Relaxed structures from a DFT study of an adlayer of atomic Cl on Al/Rh-terminated RhAl(110)

They can include metastable forms and reference structures, such as a clean host or a free molecule. Learned potentials proposed many of the starting structures, and made any amorphous part.

A slab (Al32ClRh32), relaxed in rev-vdW-DF2 with the first 32 atoms held:
65
Lattice="10.3569 0 0 -3.4523 9.7646 0 0 0 22.5" pbc="T T F"
Rh 0.863 1.221 6
Al 3.452 1.221 6
Rh 6.042 1.221 6
Al 8.631 1.221 6
Al 0 3.662 6
Rh 2.589 3.662 6
Al 5.178 3.662 6
Rh 7.768 3.662 6
Rh -0.863 6.103 6
Al 1.726 6.103 6
Rh 4.315 6.103 6
Al 6.905 6.103 6
Al -1.726 8.544 6
Rh 0.863 8.544 6
Al 3.452 8.544 6
Rh 6.042 8.544 6
Al 0 0 8.114
Rh 2.589 0 8.114
Al 5.178 0 8.114
Rh 7.768 0 8.114
Rh -0.863 2.441 8.114
Al 1.726 2.441 8.114
Rh 4.315 2.441 8.114
Al 6.905 2.441 8.114
Al -1.726 4.882 8.114
Rh 0.863 4.882 8.114
Al 3.452 4.882 8.114
Rh 6.042 4.882 8.114
Rh -2.589 7.324 8.114
Al 0 7.324 8.114
Rh 2.589 7.324 8.114
Al 5.179 7.324 8.114
Rh 0.876 1.224 10.207
Al 3.455 1.219 10.241
Rh 6.043 1.225 10.189
Al 8.635 1.221 10.234
Rh 2.591 3.648 10.207
Al -0.01 3.669 10.242
Rh 7.761 3.666 10.185
Rh -0.869 6.108 10.185
Al 1.727 6.099 10.234
Rh 4.323 6.095 10.182
Al 6.906 6.102 10.246
Rh 0.859 8.541 10.189
Al 3.462 8.537 10.242
Rh 6.052 8.54 10.182
Al 5.178 3.656 10.267
Al -1.72 8.546 10.267
Rh 9.48 2.429 12.239
Rh 0.87 4.899 12.239
Rh 2.604 7.299 12.244
Rh 4.343 9.759 12.244
Rh 4.356 2.359 12.278
Rh 6.048 4.889 12.262
Rh 7.764 7.316 12.262
Rh -0.772 9.755 12.278
Al 6.911 2.438 12.443
Al -1.712 4.873 12.431
Al 3.463 4.865 12.404
Al 0.005 7.319 12.443
Al 5.178 7.324 12.435
Al 1.811 9.705 12.39
Al -3.432 9.76 12.403
Al 1.638 2.503 12.468
Cl 2.831 1.657 14.301

A slab (Al32ClRh32), relaxed in rev-vdW-DF2 with the first 32 atoms held:
65
Lattice="10.3569 0 0 -3.4523 9.7646 0 0 0 22.5" pbc="T T F"
Rh 0.863 1.221 6
Al 3.452 1.221 6
Rh 6.042 1.221 6
Al 8.631 1.221 6
Al 0 3.662 6
Rh 2.589 3.662 6
Al 5.178 3.662 6
Rh 7.768 3.662 6
Rh -0.863 6.103 6
Al 1.726 6.103 6
Rh 4.315 6.103 6
Al 6.905 6.103 6
Al -1.726 8.544 6
Rh 0.863 8.544 6
Al 3.452 8.544 6
Rh 6.042 8.544 6
Al 0 0 8.114
Rh 2.589 0 8.114
Al 5.178 0 8.114
Rh 7.768 0 8.114
Rh -0.863 2.441 8.114
Al 1.726 2.441 8.114
Rh 4.315 2.441 8.114
Al 6.905 2.441 8.114
Al -1.726 4.882 8.114
Rh 0.863 4.882 8.114
Al 3.452 4.882 8.114
Rh 6.042 4.882 8.114
Rh -2.589 7.324 8.114
Al 0 7.324 8.114
Rh 2.589 7.324 8.114
Al 5.179 7.324 8.114
Rh 0.868 1.218 10.188
Al 3.454 1.223 10.236
Rh 6.054 1.212 10.231
Al 8.636 1.221 10.248
Al 0.004 3.665 10.246
Rh 2.582 3.667 10.177
Al 5.177 3.659 10.236
Rh 7.771 3.657 10.188
Rh -0.858 6.099 10.186
Al 1.724 6.098 10.246
Rh 4.32 6.099 10.188
Al 6.912 6.101 10.243
Al -1.722 8.538 10.243
Rh 0.869 8.543 10.188
Al 3.454 8.539 10.249
Rh 6.034 8.55 10.191
Rh -0.853 2.446 12.24
Rh 4.298 2.453 12.225
Rh 6.055 4.867 12.247
Rh -2.575 7.313 12.247
Rh 2.588 7.312 12.24
Rh -0.844 9.757 12.247
Rh 0.868 4.879 12.261
Rh 4.422 9.69 12.269
Al 5.17 0.006 12.442
Al 1.731 2.444 12.44
Al 6.896 2.448 12.444
Al 3.451 4.877 12.44
Al 5.21 7.28 12.429
Al -3.4 9.749 12.429
Al -1.714 4.885 12.452
Al 0.001 7.311 12.452
Cl 6.715 0.751 14.338

A slab (Al32Cl3Rh32), relaxed in rev-vdW-DF2 with the first 32 atoms held:
67
Lattice="10.3569 0 0 -3.4523 9.7646 0 0 0 22.5" pbc="T T F"
Rh 0.863 1.221 6
Al 3.452 1.221 6
Rh 6.042 1.221 6
Al 8.631 1.221 6
Al 0 3.662 6
Rh 2.589 3.662 6
Al 5.178 3.662 6
Rh 7.768 3.662 6
Rh -0.863 6.103 6
Al 1.726 6.103 6
Rh 4.315 6.103 6
Al 6.905 6.103 6
Al -1.726 8.544 6
Rh 0.863 8.544 6
Al 3.452 8.544 6
Rh 6.042 8.544 6
Al 0 0 8.114
Rh 2.589 0 8.114
Al 5.178 0 8.114
Rh 7.768 0 8.114
Rh -0.863 2.441 8.114
Al 1.726 2.441 8.114
Rh 4.315 2.441 8.114
Al 6.905 2.441 8.114
Al -1.726 4.882 8.114
Rh 0.863 4.882 8.114
Al 3.452 4.882 8.114
Rh 6.042 4.882 8.114
Rh -2.589 7.324 8.114
Al 0 7.324 8.114
Rh 2.589 7.324 8.114
Al 5.179 7.324 8.114
Rh 0.87 1.218 10.227
Al 3.452 1.219 10.227
Rh 6.041 1.221 10.188
Al 8.636 1.217 10.221
Rh 2.593 3.65 10.194
Rh 7.767 3.662 10.188
Rh -0.87 6.11 10.18
Al 1.725 6.104 10.214
Rh 4.328 6.103 10.194
Al 6.906 6.103 10.227
Rh 0.854 8.548 10.18
Rh 6.046 8.539 10.227
Al -0.005 3.665 10.251
Al 5.177 3.663 10.278
Al -1.708 8.532 10.27
Al 3.447 8.548 10.251
Rh 0.896 4.916 12.233
Rh 2.568 7.281 12.233
Rh 2.694 0 12.274
Rh 7.757 0.072 12.262
Rh 4.327 2.367 12.271
Rh 9.423 2.427 12.262
Rh 6.115 4.896 12.271
Rh -2.554 7.225 12.274
Al -3.333 9.681 12.348
Al 1.648 2.531 12.412
Al 6.84 2.487 12.391
Al -1.637 4.834 12.387
Al 3.471 4.869 12.395
Al 5.068 7.367 12.411
Al 1.801 9.697 12.387
Al -0.003 7.326 12.457
Cl 9.394 0.681 14.256
Cl 2.698 1.642 14.296
Cl 6.255 6.672 14.296

A slab (Al32Cl3Rh32), relaxed in rev-vdW-DF2 with the first 32 atoms held:
67
Lattice="10.3569 0 0 -3.4523 9.7646 0 0 0 22.5" pbc="T T F"
Rh 0.863 1.221 6
Al 3.452 1.221 6
Rh 6.042 1.221 6
Al 8.631 1.221 6
Al 0 3.662 6
Rh 2.589 3.662 6
Al 5.178 3.662 6
Rh 7.768 3.662 6
Rh -0.863 6.103 6
Al 1.726 6.103 6
Rh 4.315 6.103 6
Al 6.905 6.103 6
Al -1.726 8.544 6
Rh 0.863 8.544 6
Al 3.452 8.544 6
Rh 6.042 8.544 6
Al 0 0 8.114
Rh 2.589 0 8.114
Al 5.178 0 8.114
Rh 7.768 0 8.114
Rh -0.863 2.441 8.114
Al 1.726 2.441 8.114
Rh 4.315 2.441 8.114
Al 6.905 2.441 8.114
Al -1.726 4.882 8.114
Rh 0.863 4.882 8.114
Al 3.452 4.882 8.114
Rh 6.042 4.882 8.114
Rh -2.589 7.324 8.114
Al 0 7.324 8.114
Rh 2.589 7.324 8.114
Al 5.179 7.324 8.114
Rh 0.875 1.228 10.206
Al 3.45 1.218 10.225
Rh 6.046 1.231 10.199
Al 8.633 1.225 10.219
Rh 2.591 3.648 10.197
Rh 7.764 3.666 10.234
Rh -0.875 6.1 10.197
Al 1.729 6.1 10.216
Rh 4.321 6.095 10.181
Al 6.906 6.097 10.23
Rh 0.857 8.544 10.177
Al 3.459 8.543 10.25
Rh 6.048 8.541 10.184
Al 0.004 3.658 10.251
Al 5.166 3.667 10.274
Al -1.717 8.537 10.276
Rh 0.9 4.924 12.23
Rh 2.573 7.299 12.24
Rh 7.849 0.002 12.258
Rh 4.324 2.348 12.263
Rh 9.516 2.351 12.26
Rh 6.004 4.972 12.278
Rh 7.691 7.311 12.272
Rh -0.76 9.749 12.276
Al 6.806 2.501 12.403
Al -1.605 4.828 12.4
Al 3.465 4.87 12.414
Al -0.005 7.326 12.423
Al 5.102 7.363 12.391
Al -3.363 9.718 12.354
Al 1.81 9.703 12.351
Al 1.646 2.519 12.472
Cl 2.811 1.679 14.316
Cl 7.981 1.782 14.283
Cl 7.58 5.534 14.287

A slab (Al32Cl3Rh32), relaxed in rev-vdW-DF2 with the first 32 atoms held:
67
Lattice="10.3569 0 0 -3.4523 9.7646 0 0 0 22.5" pbc="T T F"
Rh 0.863 1.221 6
Al 3.452 1.221 6
Rh 6.042 1.221 6
Al 8.631 1.221 6
Al 0 3.662 6
Rh 2.589 3.662 6
Al 5.178 3.662 6
Rh 7.768 3.662 6
Rh -0.863 6.103 6
Al 1.726 6.103 6
Rh 4.315 6.103 6
Al 6.905 6.103 6
Al -1.726 8.544 6
Rh 0.863 8.544 6
Al 3.452 8.544 6
Rh 6.042 8.544 6
Al 0 0 8.114
Rh 2.589 0 8.114
Al 5.178 0 8.114
Rh 7.768 0 8.114
Rh -0.863 2.441 8.114
Al 1.726 2.441 8.114
Rh 4.315 2.441 8.114
Al 6.905 2.441 8.114
Al -1.726 4.882 8.114
Rh 0.863 4.882 8.114
Al 3.452 4.882 8.114
Rh 6.042 4.882 8.114
Rh -2.589 7.324 8.114
Al 0 7.324 8.114
Rh 2.589 7.324 8.114
Al 5.179 7.324 8.114
Rh 0.876 1.221 10.198
Al 3.455 1.217 10.226
Rh 6.04 1.223 10.177
Al 8.635 1.218 10.217
Rh 2.593 3.644 10.201
Rh 7.764 3.663 10.177
Rh -0.856 6.114 10.203
Al 1.731 6.099 10.217
Rh 4.334 6.105 10.201
Al 6.909 6.101 10.226
Rh 0.855 8.534 10.203
Rh 6.046 8.532 10.198
Al 5.196 3.65 10.274
Al 0.007 3.662 10.252
Al -1.731 8.547 10.279
Al 3.454 8.538 10.252
Rh 7.799 0.025 12.236
Rh 9.481 2.404 12.235
Rh 2.68 0.015 12.268
Rh 4.362 2.344 12.275
Al -1.629 4.819 12.343
Al 3.556 4.809 12.321
Rh 0.969 4.88 12.256
Rh 6.15 4.871 12.275
Rh 2.627 7.225 12.256
Rh 7.784 7.234 12.268
Al 1.819 9.694 12.343
Al -3.427 9.747 12.38
Al 6.911 2.437 12.452
Al 1.639 2.481 12.478
Al -0.078 7.379 12.463
Al 5.112 7.393 12.478
Cl 2.813 1.665 14.323
Cl 1.096 6.547 14.3
Cl 6.271 6.555 14.323

A slab (Al32Cl3Rh32), relaxed in rev-vdW-DF2 with the first 32 atoms held:
67
Lattice="10.3569 0 0 -3.4523 9.7646 0 0 0 22.5" pbc="T T F"
Rh 0.863 1.221 6
Al 3.452 1.221 6
Rh 6.042 1.221 6
Al 8.631 1.221 6
Al 0 3.662 6
Rh 2.589 3.662 6
Al 5.178 3.662 6
Rh 7.768 3.662 6
Rh -0.863 6.103 6
Al 1.726 6.103 6
Rh 4.315 6.103 6
Al 6.905 6.103 6
Al -1.726 8.544 6
Rh 0.863 8.544 6
Al 3.452 8.544 6
Rh 6.042 8.544 6
Al 0 0 8.114
Rh 2.589 0 8.114
Al 5.178 0 8.114
Rh 7.768 0 8.114
Rh -0.863 2.441 8.114
Al 1.726 2.441 8.114
Rh 4.315 2.441 8.114
Al 6.905 2.441 8.114
Al -1.726 4.882 8.114
Rh 0.863 4.882 8.114
Al 3.452 4.882 8.114
Rh 6.042 4.882 8.114
Rh -2.589 7.324 8.114
Al 0 7.324 8.114
Rh 2.589 7.324 8.114
Al 5.179 7.324 8.114
Rh 0.863 1.227 10.176
Al 3.461 1.221 10.242
Rh 6.054 1.211 10.199
Al 8.64 1.214 10.23
Rh 2.592 3.663 10.201
Al 5.181 3.66 10.227
Rh 7.781 3.653 10.199
Rh -0.851 6.104 10.197
Al 1.719 6.108 10.232
Rh 4.315 6.099 10.201
Al 6.907 6.095 10.242
Al -1.726 8.544 10.23
Rh 0.867 8.532 10.197
Rh 6.036 8.542 10.176
Al 0.009 3.66 10.275
Al 3.457 8.536 10.275
Rh -2.583 7.309 12.234
Rh -0.847 9.763 12.234
Rh -0.809 2.352 12.272
Rh 4.402 2.409 12.253
Rh 6.1 4.812 12.252
Rh 0.937 4.877 12.266
Rh 2.619 7.256 12.265
Rh 4.419 9.745 12.273
Al 1.747 2.43 12.395
Al 6.921 2.43 12.397
Al -1.695 4.877 12.374
Al 3.462 4.876 12.389
Al 5.196 7.308 12.395
Al -3.372 9.708 12.385
Al 1.742 9.738 12.374
Al -0.07 7.373 12.494
Cl 7.97 1.683 14.331
Cl 4.529 4.117 14.305
Cl 1.106 6.539 14.329

A slab (Al32Cl4Rh32), relaxed in rev-vdW-DF2 with the first 32 atoms held:
68
Lattice="10.3569 0 0 -3.4523 9.7646 0 0 0 22.5" pbc="T T F"
Rh 0.863 1.221 6
Al 3.452 1.221 6
Rh 6.042 1.221 6
Al 8.631 1.221 6
Al 0 3.662 6
Rh 2.589 3.662 6
Al 5.178 3.662 6
Rh 7.768 3.662 6
Rh -0.863 6.103 6
Al 1.726 6.103 6
Rh 4.315 6.103 6
Al 6.905 6.103 6
Al -1.726 8.544 6
Rh 0.863 8.544 6
Al 3.452 8.544 6
Rh 6.042 8.544 6
Al 0 0 8.114
Rh 2.589 0 8.114
Al 5.178 0 8.114
Rh 7.768 0 8.114
Rh -0.863 2.441 8.114
Al 1.726 2.441 8.114
Rh 4.315 2.441 8.114
Al 6.905 2.441 8.114
Al -1.726 4.882 8.114
Rh 0.863 4.882 8.114
Al 3.452 4.882 8.114
Rh 6.042 4.882 8.114
Rh -2.589 7.324 8.114
Al 0 7.324 8.114
Rh 2.589 7.324 8.114
Al 5.179 7.324 8.114
Rh 0.862 1.221 10.217
Al 3.451 1.222 10.217
Rh 6.041 1.221 10.186
Al 8.631 1.221 10.217
Rh 2.589 3.662 10.217
Rh 7.767 3.662 10.186
Rh -0.864 6.104 10.186
Al 1.726 6.103 10.217
Rh 4.315 6.103 10.217
Al 6.903 6.104 10.217
Rh 0.863 8.544 10.186
Rh 6.041 8.544 10.217
Al -0.011 3.67 10.262
Al 5.188 3.655 10.262
Al -1.717 8.537 10.262
Al 3.441 8.552 10.262
Rh 2.67 0.02 12.265
Rh 7.758 0.084 12.265
Rh 4.323 2.359 12.266
Rh 9.411 2.422 12.266
Rh 6.122 4.903 12.265
Rh 0.853 4.967 12.265
Rh 7.775 7.241 12.266
Rh 2.506 7.305 12.265
Al 1.619 2.517 12.358
Al 6.831 2.493 12.389
Al -1.656 4.832 12.389
Al 3.556 4.809 12.358
Al -0.073 7.375 12.389
Al 5.072 7.399 12.358
Al -3.349 9.692 12.358
Al 1.797 9.715 12.389
Cl 9.381 0.69 14.274
Cl 2.698 1.753 14.273
Cl 2.477 5.571 14.273
Cl 6.151 6.635 14.273

A slab (Al32Cl4Rh32), relaxed in rev-vdW-DF2 with the first 32 atoms held:
68
Lattice="10.3569 0 0 -3.4523 9.7646 0 0 0 22.5" pbc="T T F"
Rh 0.863 1.221 6
Al 3.452 1.221 6
Rh 6.042 1.221 6
Al 8.631 1.221 6
Al 0 3.662 6
Rh 2.589 3.662 6
Al 5.178 3.662 6
Rh 7.768 3.662 6
Rh -0.863 6.103 6
Al 1.726 6.103 6
Rh 4.315 6.103 6
Al 6.905 6.103 6
Al -1.726 8.544 6
Rh 0.863 8.544 6
Al 3.452 8.544 6
Rh 6.042 8.544 6
Al 0 0 8.114
Rh 2.589 0 8.114
Al 5.178 0 8.114
Rh 7.768 0 8.114
Rh -0.863 2.441 8.114
Al 1.726 2.441 8.114
Rh 4.315 2.441 8.114
Al 6.905 2.441 8.114
Al -1.726 4.882 8.114
Rh 0.863 4.882 8.114
Al 3.452 4.882 8.114
Rh 6.042 4.882 8.114
Rh -2.589 7.324 8.114
Al 0 7.324 8.114
Rh 2.589 7.324 8.114
Al 5.179 7.324 8.114
Rh 0.865 1.221 10.222
Al 3.453 1.218 10.216
Rh 6.045 1.217 10.183
Al 8.637 1.217 10.221
Rh 2.587 3.652 10.194
Rh 7.772 3.659 10.183
Rh -0.857 6.113 10.199
Al 1.725 6.104 10.212
Rh 4.324 6.109 10.194
Al 6.907 6.103 10.216
Rh 0.856 8.535 10.199
Rh 6.042 8.542 10.222
Al 0 3.665 10.265
Al 5.188 3.655 10.263
Al -1.718 8.539 10.262
Al 3.45 8.544 10.265
Rh 2.689 0.019 12.261
Rh 7.757 0.078 12.267
Rh 4.337 2.363 12.263
Rh 9.417 2.426 12.267
Al -1.636 4.832 12.349
Al 3.542 4.819 12.323
Rh 0.962 4.896 12.257
Rh 6.123 4.889 12.263
Rh 2.609 7.226 12.257
Rh 7.783 7.223 12.261
Al 1.804 9.697 12.349
Al 1.649 2.51 12.413
Al 6.845 2.484 12.391
Al 5.088 7.374 12.412
Al -3.337 9.684 12.35
Al -0.081 7.381 12.473
Cl 9.399 0.677 14.267
Cl 2.706 1.641 14.301
Cl 1.089 6.553 14.319
Cl 6.259 6.666 14.301

A slab (Al32Cl4Rh32), relaxed in rev-vdW-DF2 with the first 32 atoms held:
68
Lattice="10.3569 0 0 -3.4523 9.7646 0 0 0 22.5" pbc="T T F"
Rh 0.863 1.221 6
Al 3.452 1.221 6
Rh 6.042 1.221 6
Al 8.631 1.221 6
Al 0 3.662 6
Rh 2.589 3.662 6
Al 5.178 3.662 6
Rh 7.768 3.662 6
Rh -0.863 6.103 6
Al 1.726 6.103 6
Rh 4.315 6.103 6
Al 6.905 6.103 6
Al -1.726 8.544 6
Rh 0.863 8.544 6
Al 3.452 8.544 6
Rh 6.042 8.544 6
Al 0 0 8.114
Rh 2.589 0 8.114
Al 5.178 0 8.114
Rh 7.768 0 8.114
Rh -0.863 2.441 8.114
Al 1.726 2.441 8.114
Rh 4.315 2.441 8.114
Al 6.905 2.441 8.114
Al -1.726 4.882 8.114
Rh 0.863 4.882 8.114
Al 3.452 4.882 8.114
Rh 6.042 4.882 8.114
Rh -2.589 7.324 8.114
Al 0 7.324 8.114
Rh 2.589 7.324 8.114
Al 5.179 7.324 8.114
Rh 0.863 1.221 10.18
Al 3.457 1.22 10.217
Rh 6.042 1.221 10.223
Al 8.627 1.222 10.217
Rh 2.596 3.669 10.199
Rh 7.761 3.654 10.199
Rh -0.863 6.103 10.18
Al 1.73 6.102 10.217
Rh 4.315 6.103 10.224
Al 6.9 6.104 10.217
Rh 6.035 8.536 10.199
Rh 0.869 8.553 10.199
Al 0 3.662 10.264
Al 5.178 3.662 10.263
Al -1.726 8.544 10.264
Al 3.452 8.544 10.264
Rh 7.858 0.025 12.259
Rh 2.565 0.079 12.266
Rh 4.225 2.416 12.259
Rh 9.518 2.361 12.266
Rh 6.132 4.906 12.26
Rh 0.839 4.964 12.267
Rh 7.791 7.244 12.266
Rh 2.499 7.3 12.26
Al 1.659 2.501 12.354
Al 6.814 2.514 12.406
Al -1.659 4.822 12.355
Al 3.544 4.808 12.407
Al -0.068 7.385 12.355
Al 5.087 7.398 12.409
Al -3.385 9.704 12.355
Al 1.817 9.691 12.407
Cl 4.19 0.775 14.297
Cl 7.892 1.668 14.297
Cl 2.466 5.655 14.297
Cl 6.164 6.548 14.298

A slab (Al32Cl4Rh32), relaxed in rev-vdW-DF2 with the first 32 atoms held:
68
Lattice="10.3569 0 0 -3.4523 9.7646 0 0 0 22.5" pbc="T T F"
Rh 0.863 1.221 6
Al 3.452 1.221 6
Rh 6.042 1.221 6
Al 8.631 1.221 6
Al 0 3.662 6
Rh 2.589 3.662 6
Al 5.178 3.662 6
Rh 7.768 3.662 6
Rh -0.863 6.103 6
Al 1.726 6.103 6
Rh 4.315 6.103 6
Al 6.905 6.103 6
Al -1.726 8.544 6
Rh 0.863 8.544 6
Al 3.452 8.544 6
Rh 6.042 8.544 6
Al 0 0 8.114
Rh 2.589 0 8.114
Al 5.178 0 8.114
Rh 7.768 0 8.114
Rh -0.863 2.441 8.114
Al 1.726 2.441 8.114
Rh 4.315 2.441 8.114
Al 6.905 2.441 8.114
Al -1.726 4.882 8.114
Rh 0.863 4.882 8.114
Al 3.452 4.882 8.114
Rh 6.042 4.882 8.114
Rh -2.589 7.324 8.114
Al 0 7.324 8.114
Rh 2.589 7.324 8.114
Al 5.179 7.324 8.114
Rh 0.873 1.226 10.197
Al 3.456 1.218 10.215
Rh 6.052 1.226 10.197
Al 8.635 1.218 10.216
Rh 2.587 3.65 10.197
Rh 7.766 3.65 10.197
Rh -0.853 6.108 10.197
Al 1.731 6.1 10.216
Rh 4.325 6.109 10.196
Al 6.909 6.1 10.216
Rh 0.861 8.533 10.197
Rh 6.04 8.533 10.196
Al 0.007 3.657 10.266
Al 5.186 3.657 10.265
Al -1.719 8.539 10.266
Al 3.46 8.539 10.266
Rh 2.689 0.008 12.261
Rh 7.869 0.008 12.261
Rh 4.341 2.344 12.261
Rh 9.52 2.345 12.261
Al -1.629 4.813 12.315
Al 3.551 4.813 12.316
Rh 0.964 4.891 12.261
Rh 6.139 4.891 12.26
Rh 2.615 7.227 12.26
Rh 7.793 7.226 12.261
Al -3.354 9.696 12.316
Al 1.824 9.695 12.316
Al 1.654 2.492 12.472
Al 6.832 2.492 12.472
Al -0.072 7.374 12.472
Al 5.107 7.374 12.475
Cl 2.814 1.673 14.322
Cl 7.992 1.673 14.322
Cl 1.087 6.555 14.322
Cl 6.269 6.553 14.321

A slab (Al32Cl6Rh32), relaxed in rev-vdW-DF2 with the first 32 atoms held:
70
Lattice="10.3569 0 0 -3.4523 9.7646 0 0 0 22.5" pbc="T T F"
Rh 0.863 1.221 6
Al 3.452 1.221 6
Rh 6.042 1.221 6
Al 8.631 1.221 6
Al 0 3.662 6
Rh 2.589 3.662 6
Al 5.178 3.662 6
Rh 7.768 3.662 6
Rh -0.863 6.103 6
Al 1.726 6.103 6
Rh 4.315 6.103 6
Al 6.905 6.103 6
Al -1.726 8.544 6
Rh 0.863 8.544 6
Al 3.452 8.544 6
Rh 6.042 8.544 6
Al 0 0 8.114
Rh 2.589 0 8.114
Al 5.178 0 8.114
Rh 7.768 0 8.114
Rh -0.863 2.441 8.114
Al 1.726 2.441 8.114
Rh 4.315 2.441 8.114
Al 6.905 2.441 8.114
Al -1.726 4.882 8.114
Rh 0.863 4.882 8.114
Al 3.452 4.882 8.114
Rh 6.042 4.882 8.114
Rh -2.589 7.324 8.114
Al 0 7.324 8.114
Rh 2.589 7.324 8.114
Al 5.179 7.324 8.114
Rh 0.842 1.227 10.185
Al 3.441 1.224 10.218
Rh 6.021 1.226 10.185
Al 8.619 1.224 10.218
Al -0.013 3.676 10.249
Rh 2.589 3.678 10.206
Al 5.166 3.676 10.25
Rh 7.767 3.678 10.205
Rh -0.865 6.103 10.225
Al 1.727 6.11 10.244
Rh 4.314 6.103 10.225
Al 6.905 6.11 10.244
Al -1.732 8.546 10.208
Rh 0.853 8.543 10.197
Al 3.446 8.546 10.208
Rh 6.031 8.543 10.197
Rh 2.502 0.042 12.181
Rh 7.68 0.042 12.183
Rh 4.202 2.473 12.235
Rh 9.381 2.475 12.234
Rh 2.529 7.427 12.218
Rh 7.707 7.428 12.218
Al 1.664 2.463 12.329
Al 6.843 2.463 12.329
Rh 0.799 4.958 12.263
Rh 5.978 4.958 12.263
Al 5.125 0.039 12.442
Al 10.303 0.04 12.44
Al 0.015 7.334 12.449
Al 5.194 7.334 12.45
Al 3.446 4.888 12.524
Al 8.625 4.889 12.524
Cl -1.09 8.08 14.314
Cl 4.094 8.09 14.314
Cl -0.233 1.315 14.38
Cl 4.925 1.304 14.383
Cl 2.133 4.796 14.429
Cl 7.311 4.792 14.429

A slab (Al32Cl6Rh32), relaxed in rev-vdW-DF2 with the first 32 atoms held:
70
Lattice="10.3569 0 0 -3.4523 9.7646 0 0 0 22.5" pbc="T T F"
Rh 0.863 1.221 6
Al 3.452 1.221 6
Rh 6.042 1.221 6
Al 8.631 1.221 6
Al 0 3.662 6
Rh 2.589 3.662 6
Al 5.178 3.662 6
Rh 7.768 3.662 6
Rh -0.863 6.103 6
Al 1.726 6.103 6
Rh 4.315 6.103 6
Al 6.905 6.103 6
Al -1.726 8.544 6
Rh 0.863 8.544 6
Al 3.452 8.544 6
Rh 6.042 8.544 6
Al 0 0 8.114
Rh 2.589 0 8.114
Al 5.178 0 8.114
Rh 7.768 0 8.114
Rh -0.863 2.441 8.114
Al 1.726 2.441 8.114
Rh 4.315 2.441 8.114
Al 6.905 2.441 8.114
Al -1.726 4.882 8.114
Rh 0.863 4.882 8.114
Al 3.452 4.882 8.114
Rh 6.042 4.882 8.114
Rh -2.589 7.324 8.114
Al 0 7.324 8.114
Rh 2.589 7.324 8.114
Al 5.179 7.324 8.114
Rh 0.842 1.226 10.185
Al 3.441 1.224 10.218
Rh 6.021 1.226 10.185
Al 8.62 1.224 10.218
Al -0.012 3.676 10.249
Rh 2.589 3.678 10.206
Al 5.166 3.676 10.249
Rh 7.768 3.678 10.206
Rh -0.865 6.103 10.225
Al 1.727 6.11 10.244
Rh 4.314 6.103 10.225
Al 6.905 6.11 10.244
Al -1.732 8.546 10.208
Rh 0.853 8.543 10.197
Al 3.446 8.546 10.208
Rh 6.032 8.543 10.197
Rh 2.502 0.041 12.182
Rh 7.681 0.041 12.182
Rh 4.202 2.475 12.234
Rh 9.381 2.475 12.234
Rh 2.529 7.427 12.218
Rh 7.708 7.427 12.218
Al 1.665 2.462 12.331
Al 6.843 2.462 12.331
Rh 0.799 4.957 12.263
Rh 5.978 4.957 12.263
Al 5.124 0.04 12.44
Al 10.303 0.04 12.44
Al 0.016 7.333 12.45
Al 5.194 7.333 12.45
Al 3.446 4.889 12.524
Al 8.624 4.889 12.524
Cl -1.086 8.087 14.314
Cl 4.091 8.086 14.314
Cl -0.235 1.315 14.38
Cl 4.945 1.316 14.38
Cl 2.132 4.792 14.429
Cl 7.311 4.792 14.429

A slab (Al32Cl6Rh32), relaxed in rev-vdW-DF2 with the first 32 atoms held:
70
Lattice="10.3569 0 0 -3.4523 9.7646 0 0 0 22.5" pbc="T T F"
Rh 0.863 1.221 6
Al 3.452 1.221 6
Rh 6.042 1.221 6
Al 8.631 1.221 6
Al 0 3.662 6
Rh 2.589 3.662 6
Al 5.178 3.662 6
Rh 7.768 3.662 6
Rh -0.863 6.103 6
Al 1.726 6.103 6
Rh 4.315 6.103 6
Al 6.905 6.103 6
Al -1.726 8.544 6
Rh 0.863 8.544 6
Al 3.452 8.544 6
Rh 6.042 8.544 6
Al 0 0 8.114
Rh 2.589 0 8.114
Al 5.178 0 8.114
Rh 7.768 0 8.114
Rh -0.863 2.441 8.114
Al 1.726 2.441 8.114
Rh 4.315 2.441 8.114
Al 6.905 2.441 8.114
Al -1.726 4.882 8.114
Rh 0.863 4.882 8.114
Al 3.452 4.882 8.114
Rh 6.042 4.882 8.114
Rh -2.589 7.324 8.114
Al 0 7.324 8.114
Rh 2.589 7.324 8.114
Al 5.179 7.324 8.114
Rh 0.845 1.232 10.189
Al 3.442 1.226 10.216
Rh 6.024 1.224 10.191
Al 8.617 1.226 10.219
Al -0.008 3.678 10.241
Rh 2.587 3.675 10.212
Rh 7.762 3.679 10.204
Rh -0.868 6.105 10.225
Al 1.727 6.109 10.244
Rh 4.313 6.103 10.226
Al 6.904 6.111 10.248
Al -1.732 8.545 10.201
Rh 0.858 8.541 10.19
Al 3.448 8.547 10.211
Rh 6.029 8.54 10.191
Al 5.164 3.674 10.252
Rh 2.522 0.025 12.162
Rh 7.689 0.039 12.201
Rh 4.197 2.47 12.237
Rh 9.379 2.504 12.218
Rh 2.531 7.425 12.215
Rh 7.703 7.444 12.222
Al 6.849 2.46 12.339
Rh 0.794 4.957 12.256
Rh 5.972 4.959 12.265
Al 5.128 0.038 12.448
Al 10.296 0.058 12.386
Al 1.661 2.452 12.387
Al 3.442 4.884 12.524
Al 8.611 4.907 12.52
Al 0.014 7.334 12.454
Al 5.193 7.334 12.457
Cl 0.15 1.569 14.303
Cl -1.141 7.986 14.326
Cl 4.138 8.156 14.325
Cl 4.867 1.276 14.393
Cl 7.296 4.746 14.428
Cl 2.136 4.849 14.431
